Relaxed crystal structures

LiOsO3 (R32), relaxed in r2SCAN:
{"group": "R32", "cell": {"a": 5.079, "c": 14.214}, "sites": [["Os", "6c", 0, 0, 0.0969], ["Li", "6c", 0, 0, 0.377], ["O", "9d", 0.2845, 0, 0], ["O", "9e", 0.6403, 0, 0.5]]}

NaLiOs2O6 (R32), relaxed in r2SCAN:
{"group": "R32", "cell": {"a": 5.263, "c": 28.614}, "sites": [["Os", "6c", 0, 0, 0.048], ["Os", "6c", 0, 0, 0.4514], ["Li", "6c", 0, 0, 0.1575], ["Na", "6c", 0, 0, 0.2944], ["O", "9d", 0.732, 0, 0], ["O", "9e", 0.7246, 0, 0.5], ["O", "18f", 0.3858, 0.002, 0.2493]]}

LiOsO3 (P321), relaxed in r2SCAN:
{"group": "P321", "cell": {"a": 5.16, "c": 9.586}, "sites": [["Os", "2d", "1/3", "2/3", 0.1032], ["Os", "2d", "1/3", "2/3", 0.3937], ["Li", "2c", 0, 0, 0.2012], ["Li", "2d", "1/3", "2/3", 0.7226], ["O", "3e", 0.3743, 0, 0], ["O", "3f", 0.3922, 0, 0.5], ["O", "6g", 0.3234, 0.3827, 0.2481]]}

LiOsO3 (P63), relaxed in r2SCAN:
{"group": "P6_3", "cell": {"a": 5.077, "c": 13.943}, "sites": [["Os", "2a", 0, 0, 0], ["Os", "2b", "1/3", "2/3", 0.1502], ["Os", "2b", "1/3", "2/3", 0.3441], ["Li", "2a", 0, 0, 0.2809], ["Li", "2b", "1/3", "2/3", 0.6823], ["Li", "2b", "1/3", "2/3", 0.9432], ["O", "6c", 0.2938, 0.9607, 0.0756], ["O", "6c", 0.352, 0.3881, 0.2466], ["O", "6c", 0.2939, 0.9681, 0.4168]]}

KLiOs2O6 (P63/mmc), relaxed in r2SCAN:
{"group": "P6_3/mmc", "cell": {"a": 5.622, "c": 9.559}, "sites": [["K", "2c", "1/3", "2/3", 0.25], ["Li", "2b", 0, 0, 0.25], ["Os", "4f", "1/3", "2/3", 0.6031], ["O", "6g", 0.5, 0, 0], ["O", "6h", 0.8117, 0.6234, 0.25]]}

RbLiOs2O6 (P63/mmc), relaxed in r2SCAN:
{"group": "P6_3/mmc", "cell": {"a": 5.662, "c": 9.6}, "sites": [["Rb", "2c", "1/3", "2/3", 0.25], ["Li", "2b", 0, 0, 0.25], ["Os", "4f", "1/3", "2/3", 0.6031], ["O", "6g", 0.5, 0, 0], ["O", "6h", 0.8105, 0.621, 0.25]]}

NaLiOs2O6 (P-62c), relaxed in r2SCAN:
{"group": "P-62c", "cell": {"a": 5.466, "c": 9.498}, "sites": [["Na", "2c", "1/3", "2/3", 0.25], ["Li", "2b", 0, 0, 0.25], ["Os", "4f", "1/3", "2/3", 0.6029], ["O", "6g", 0.4317, 0, 0], ["O", "6h", 0.3791, 0.2663, 0.25]]}

CsLiOs2O6 (P63/mmc), relaxed in r2SCAN:
{"group": "P6_3/mmc", "cell": {"a": 5.737, "c": 9.686}, "sites": [["Cs", "2c", "1/3", "2/3", 0.25], ["Li", "2b", 0, 0, 0.25], ["Os", "4f", "1/3", "2/3", 0.6032], ["O", "6g", 0.5, 0, 0], ["O", "6h", 0.8081, 0.6162, 0.25]]}

RbLiOs2O6 (P63/mcm), relaxed in r2SCAN:
{"group": "P6_3/mcm", "cell": {"a": 5.257, "c": 13.039}, "sites": [["Rb", "2a", 0, 0, 0.25], ["Li", "2b", 0, 0, 0], ["Os", "4d", "1/3", "2/3", 0], ["O", "12k", 0.3624, 0, 0.0777]]}

RbLiOs2O6 (P-31m), relaxed in r2SCAN:
{"group": "P-31m", "cell": {"a": 5.256, "c": 6.521}, "sites": [["Rb", "1b", 0, 0, 0.5], ["Li", "1a", 0, 0, 0], ["Os", "2c", "1/3", "2/3", 0], ["O", "6k", 0.3624, 0, 0.1553]]}

KLiOs2O6 (C2/m), relaxed in r2SCAN:
{"group": "C2/m", "cell": {"a": 5.21, "b": 8.389, "c": 6.411, "beta": 93.7}, "sites": [["K", "2a", 0, 0, 0], ["Li", "2c", 0, 0, 0.5], ["Os", "4h", 0, 0.3522, 0.5], ["O", "4i", 0.363, 0, 0.7011], ["O", "8j", 0.1655, 0.1756, 0.3482]]}

KLiOs2O6 (R3), relaxed in r2SCAN:
{"group": "R3", "cell": {"a": 13.276, "c": 7.933}, "sites": [["K", "9b", 0.7831, 0.8817, 0.9067], ["Li", "9b", 0.1865, 0.1449, 0.2872], ["Os", "9b", 0.0758, 0.2869, 0.4583], ["Os", "9b", 0.9247, 0.7143, 0.6009], ["O", "9b", 0.1107, 0.228, 0.2482], ["O", "9b", 0.8915, 0.7692, 0.8111], ["O", "9b", 0.9277, 0.1436, 0.4579], ["O", "9b", 0.0704, 0.8563, 0.5902], ["O", "9b", 0.3083, 0.3427, 0.0558], ["O", "9b", 0.688, 0.6568, 0.9958]]}
